Relaxed surfaces of Na2Ti3O7 (P21/m)

Miller indices refer to the conventional cell with roughly a = 8.6 Å, b = 3.8 Å, c = 9.1 Å, beta = 101.6°. A slab's termination, or an adsorbate's site, needn't be the most stable one. Unless it was free, the lattice is the bulk crystal's, which may come from another functional.

A (100) slab with H added as an adsorbate (1 H, 8 Na, 28 O and 12 Ti atoms), relaxed in r2SCAN with the first 12 atoms held:
49
Lattice="7.5687 0 0 0 9.1367 0 0 0 23.2174" pbc="T T F"
Na 0.939 6.837 6.445
Na 4.724 6.834 6.444
O 2.832 5.205 6.625
O 6.618 5.204 6.625
O 2.832 7.698 7.63
O 6.616 7.699 7.63
Na 0.94 3.013 7.84
Na 4.722 2.999 7.844
Ti 2.832 5.662 8.274
Ti 6.617 5.661 8.274
O 2.835 1.365 8.537
O 6.614 1.365 8.537
O 0.938 5.92 8.69
O 4.723 5.89 8.68
O 2.794 3.936 9.133
O 6.649 3.936 9.133
Ti 2.866 8.759 9.055
Ti 6.589 8.76 9.055
O 4.731 8.614 9.612
O 0.948 8.616 9.658
Ti 2.843 2.482 10.184
Ti 6.609 2.482 10.185
O 2.831 6.867 10.209
O 6.612 6.866 10.208
O 4.724 2.298 10.531
Ti 0.929 6.702 10.492
Ti 4.716 6.664 10.543
O 0.94 2.273 10.644
O 2.823 0.533 11.096
O 6.617 0.531 11.095
Ti 0.932 0.336 11.542
O 4.73 5.206 11.586
Ti 4.716 0.404 11.675
O 0.953 5.313 11.673
O 2.818 3.227 12.064
O 6.633 3.229 12.063
O 0.941 7.802 12.194
O 4.719 7.778 12.175
Ti 4.722 3.502 12.447
Ti 0.939 3.632 12.369
Na 2.87 6.242 12.826
Na 6.571 6.232 12.83
O 4.725 1.428 13.119
O 0.939 1.098 13.383
H 0.955 0.261 13.863
O 0.939 3.854 14.077
O 4.723 3.976 14.098
Na 2.827 2.421 14.296
Na 6.621 2.414 14.292

A (100) slab with H added as an adsorbate (1 H, 8 Na, 28 O and 12 Ti atoms, net moment 1 μB), relaxed in r2SCAN with the first 12 atoms held:
49
Lattice="7.5687 0 0 0 9.1367 0 0 0 23.2174" pbc="T T F"
Na 0.939 6.837 6.445
Na 4.724 6.834 6.444
O 2.832 5.205 6.625
O 6.618 5.204 6.625
O 2.832 7.698 7.63
O 6.616 7.699 7.63
Na 0.94 3.013 7.84
Na 4.722 2.999 7.844
Ti 2.832 5.662 8.274
Ti 6.617 5.661 8.274
O 2.835 1.365 8.537
O 6.614 1.365 8.537
O 0.939 5.893 8.717
O 4.725 5.911 8.719
O 2.836 3.938 9.096
O 6.607 3.939 9.096
Ti 2.838 8.757 9.065
Ti 6.602 8.753 9.068
O 0.932 8.605 9.645
O 4.721 8.602 9.628
Ti 2.85 2.482 10.156
Ti 6.607 2.475 10.151
O 2.823 6.892 10.221
O 6.627 6.891 10.277
O 4.725 2.341 10.532
O 0.941 2.377 10.512
Ti 0.941 6.658 10.49
Ti 4.697 6.67 10.588
O 6.582 0.545 11.087
O 2.851 0.554 11.091
Ti 0.919 0.622 11.567
O 4.728 5.208 11.607
O 0.957 5.275 11.624
Ti 4.717 0.4 11.653
O 2.833 3.289 12.037
O 6.63 3.286 12.062
O 4.694 7.789 12.197
O 1.015 7.847 12.277
Ti 0.945 3.543 12.442
Ti 4.742 3.462 12.432
H 1.941 7.841 12.552
Na 6.61 6.142 12.845
O 0.933 1.521 13.108
O 4.732 1.458 13.105
Na 2.932 5.556 13.223
O 4.653 3.99 14.08
O 1.039 4.052 14.085
Na 2.836 2.296 14.256
Na 6.62 2.328 14.275

A (100) slab (8 Na, 28 O and 12 Ti atoms), relaxed in r2SCAN with the first 12 atoms held:
48
Lattice="7.5687 0 0 0 9.1367 0 0 0 23.2174" pbc="T T F"
Na 0.939 6.837 6.445
Na 4.724 6.834 6.444
O 2.832 5.205 6.625
O 6.618 5.204 6.625
O 2.832 7.698 7.63
O 6.616 7.699 7.63
Na 0.94 3.013 7.84
Na 4.722 2.999 7.844
Ti 2.832 5.662 8.274
Ti 6.617 5.661 8.274
O 2.835 1.365 8.537
O 6.614 1.365 8.537
O 0.94 5.878 8.7
O 4.724 5.878 8.702
O 2.83 3.925 9.112
O 6.616 3.925 9.112
Ti 2.832 8.753 9.067
Ti 6.616 8.753 9.067
O 0.94 8.593 9.626
O 4.724 8.593 9.626
Ti 2.833 2.475 10.153
Ti 6.617 2.475 10.153
O 2.832 6.863 10.218
O 6.616 6.863 10.218
O 0.94 2.279 10.498
O 4.724 2.279 10.499
Ti 0.939 6.668 10.563
Ti 4.723 6.668 10.563
O 2.832 0.548 11.088
O 6.617 0.548 11.088
Ti 0.94 0.39 11.649
Ti 4.725 0.39 11.649
O 0.94 5.216 11.605
O 4.725 5.217 11.607
O 2.832 3.263 12.016
O 6.616 3.263 12.016
O 0.94 7.776 12.178
O 4.724 7.777 12.178
Ti 0.94 3.482 12.441
Ti 4.724 3.482 12.441
Na 2.833 6.136 12.876
Na 6.616 6.133 12.877
O 0.94 1.442 13.086
O 4.724 1.441 13.086
O 0.938 3.94 14.089
O 4.723 3.938 14.09
Na 2.833 2.305 14.271
Na 6.615 2.305 14.271
